Relaxed structures from a DFT study of CH2CHN(CH2)CH2 adsorbed on Si-terminated NiSi2(111)

They can include metastable forms and reference structures, such as a clean host or a free molecule. Learned potentials proposed many of the starting structures, and made any amorphous part.

A slab (C4H7NNi36Si72), relaxed in rev-vdW-DF2 with the first 54 atoms held:
120
Lattice="11.5344 0 0 -5.7672 9.9891 0 0 0 27.5" pbc="T T F"
Si 0 2.22 6
Si 3.845 2.22 6
Si 7.69 2.22 6
Si -1.922 5.55 6
Si 1.922 5.55 6
Si 5.767 5.55 6
Si -3.845 8.879 6
Si 0 8.879 6
Si 3.845 8.879 6
Ni 1.922 1.11 6.785
Ni 5.767 1.11 6.785
Ni 9.612 1.11 6.785
Ni 0 4.44 6.785
Ni 3.845 4.44 6.785
Ni 7.69 4.44 6.785
Ni -1.922 7.769 6.785
Ni 1.922 7.769 6.785
Ni 5.767 7.769 6.785
Si 0 0 7.57
Si 3.845 0 7.57
Si 7.69 0 7.57
Si -1.922 3.33 7.57
Si 1.922 3.33 7.57
Si 5.767 3.33 7.57
Si -3.845 6.659 7.57
Si 0 6.659 7.57
Si 3.845 6.659 7.57
Si 1.922 1.11 9.139
Si 5.767 1.11 9.139
Si 9.612 1.11 9.139
Si 0 4.44 9.139
Si 3.845 4.44 9.139
Si 7.69 4.44 9.139
Si -1.922 7.769 9.139
Si 1.922 7.769 9.139
Si 5.767 7.769 9.139
Ni 0 0 9.924
Ni 3.845 0 9.924
Ni 7.69 0 9.924
Ni -1.922 3.33 9.924
Ni 1.922 3.33 9.924
Ni 5.767 3.33 9.924
Ni -3.845 6.659 9.924
Ni 0 6.659 9.924
Ni 3.845 6.659 9.924
Si 0 2.22 10.709
Si 3.845 2.22 10.709
Si 7.69 2.22 10.709
Si -1.922 5.55 10.709
Si 1.922 5.55 10.709
Si 5.767 5.55 10.709
Si -3.845 8.879 10.709
Si 0 8.879 10.709
Si 3.845 8.879 10.709
Si -1.893 3.33 12.272
Si 1.953 3.315 12.279
Si 5.795 3.311 12.28
Si -3.814 6.632 12.271
Si 0.035 6.641 12.27
Si 3.877 6.644 12.281
Si -5.741 9.969 12.279
Si -1.891 9.96 12.281
Si 1.957 9.972 12.279
Ni 0.018 2.218 13.045
Ni 7.73 2.216 13.047
Ni -3.812 8.834 13.043
Ni 3.876 2.195 13.072
Ni -1.884 5.549 13.084
Ni 1.956 5.527 13.057
Ni 5.802 5.522 13.058
Ni 0.034 8.848 13.052
Ni 3.878 8.862 13.067
Si 1.938 1.076 13.755
Si 5.815 1.084 13.798
Si 9.643 1.091 13.846
Si 3.881 4.421 13.846
Si 0.036 4.427 13.865
Si 7.73 4.428 13.858
Si 1.96 7.742 13.857
Si 5.799 7.738 13.855
Si -1.884 7.766 13.896
Si 0.023 2.203 15.438
Si 7.762 2.196 15.433
Si -3.81 8.827 15.445
Si 3.887 2.178 15.482
Si 1.982 5.531 15.455
Si 5.815 5.523 15.457
Si -1.861 5.564 15.469
Si 0.075 8.843 15.451
Si 3.901 8.854 15.46
Ni 1.925 1.054 15.994
Ni 5.837 1.076 16.061
Ni 3.897 4.391 16.135
Ni 9.655 1.088 16.157
Ni 0.053 4.431 16.174
Ni 7.76 4.433 16.16
Ni 1.992 7.733 16.165
Ni 5.808 7.72 16.164
Ni -1.863 7.801 16.23
Si 3.863 0.089 16.933
Si 1.951 3.243 16.877
Si -1.865 3.308 16.894
Si 5.862 3.275 16.886
Si -3.787 6.648 16.911
Si 0.055 6.646 16.913
Si 3.894 6.594 16.918
Si -5.712 9.959 16.889
Si 1.954 9.965 16.898
C 3.699 0.735 18.808
C 2.112 2.71 18.77
C 5.834 2.913 18.88
H 1.36 1.947 19.011
H 6.262 1.911 19
N 3.462 2.18 18.988
C 4.425 3.079 19.11
H 2.852 0.204 19.271
H 4.62 0.468 19.347
H 4.061 4.1 19.254
H 1.965 3.591 19.414
H 6.437 3.692 19.36

A slab (C4H7NNi36Si72), relaxed in rev-vdW-DF2 with the first 54 atoms held:
120
Lattice="11.5344 0 0 -5.7672 9.9891 0 0 0 27.5" pbc="T T F"
Si 0 2.22 6
Si 3.845 2.22 6
Si 7.69 2.22 6
Si -1.922 5.55 6
Si 1.922 5.55 6
Si 5.767 5.55 6
Si -3.845 8.879 6
Si 0 8.879 6
Si 3.845 8.879 6
Ni 1.922 1.11 6.785
Ni 5.767 1.11 6.785
Ni 9.612 1.11 6.785
Ni 0 4.44 6.785
Ni 3.845 4.44 6.785
Ni 7.69 4.44 6.785
Ni -1.922 7.769 6.785
Ni 1.922 7.769 6.785
Ni 5.767 7.769 6.785
Si 0 0 7.57
Si 3.845 0 7.57
Si 7.69 0 7.57
Si -1.922 3.33 7.57
Si 1.922 3.33 7.57
Si 5.767 3.33 7.57
Si -3.845 6.659 7.57
Si 0 6.659 7.57
Si 3.845 6.659 7.57
Si 1.922 1.11 9.139
Si 5.767 1.11 9.139
Si 9.612 1.11 9.139
Si 0 4.44 9.139
Si 3.845 4.44 9.139
Si 7.69 4.44 9.139
Si -1.922 7.769 9.139
Si 1.922 7.769 9.139
Si 5.767 7.769 9.139
Ni 0 0 9.924
Ni 3.845 0 9.924
Ni 7.69 0 9.924
Ni -1.922 3.33 9.924
Ni 1.922 3.33 9.924
Ni 5.767 3.33 9.924
Ni -3.845 6.659 9.924
Ni 0 6.659 9.924
Ni 3.845 6.659 9.924
Si 0 2.22 10.709
Si 3.845 2.22 10.709
Si 7.69 2.22 10.709
Si -1.922 5.55 10.709
Si 1.922 5.55 10.709
Si 5.767 5.55 10.709
Si -3.845 8.879 10.709
Si 0 8.879 10.709
Si 3.845 8.879 10.709
Si -1.893 3.308 12.279
Si 1.961 3.312 12.282
Si 5.801 3.309 12.279
Si -3.821 6.637 12.268
Si 0.041 6.644 12.282
Si 3.891 6.653 12.274
Si -5.75 9.962 12.269
Si -1.895 9.966 12.279
Si 1.951 9.972 12.278
Ni 0.031 2.176 13.045
Ni -1.902 5.538 13.048
Ni 1.992 5.55 13.039
Ni -3.832 8.852 13.046
Ni 3.881 2.195 13.058
Ni 7.727 2.2 13.065
Ni 5.806 5.528 13.074
Ni 0.034 8.859 13.064
Ni 3.871 8.867 13.091
Si 0.049 4.421 13.721
Si 1.957 1.08 13.824
Si -1.899 7.755 13.818
Si 5.812 1.087 13.856
Si 9.645 1.097 13.886
Si 3.888 4.411 13.856
Si 7.729 4.413 13.864
Si 5.789 7.744 13.866
Si 1.951 7.751 13.881
Si 0.052 2.18 15.446
Si 3.909 2.169 15.449
Si -1.856 5.511 15.446
Si -3.825 8.827 15.422
Si 7.739 2.187 15.469
Si 2.015 5.537 15.451
Si 5.831 5.506 15.46
Si 0.041 8.852 15.466
Si 3.874 8.863 15.483
Ni 0.114 4.413 15.935
Ni 1.972 1.045 16.111
Ni -1.899 7.746 16.101
Ni 5.819 1.075 16.168
Ni 9.665 1.117 16.209
Ni 3.913 4.384 16.166
Ni 7.772 4.397 16.174
Ni 1.945 7.74 16.203
Ni 5.787 7.725 16.176
Si 1.961 3.265 16.854
Si 5.841 3.299 16.905
Si -3.802 6.629 16.89
Si -0.019 6.569 16.898
Si 3.866 6.603 16.915
Si -1.886 9.938 16.88
Si -5.717 9.955 16.897
Si 1.971 9.969 16.919
Si -1.742 3.393 16.956
C -0.446 6.163 18.795
H 0.956 2.219 18.945
C 1.632 3.078 18.856
C -1.277 3.801 18.87
H -1.504 6.384 18.99
C 1.09 4.379 19.116
N -0.183 4.743 19.059
H 1.792 5.215 19.205
H 2.607 2.889 19.32
H -2.176 4.224 19.342
H -1.027 2.85 19.36
H 0.18 6.779 19.457
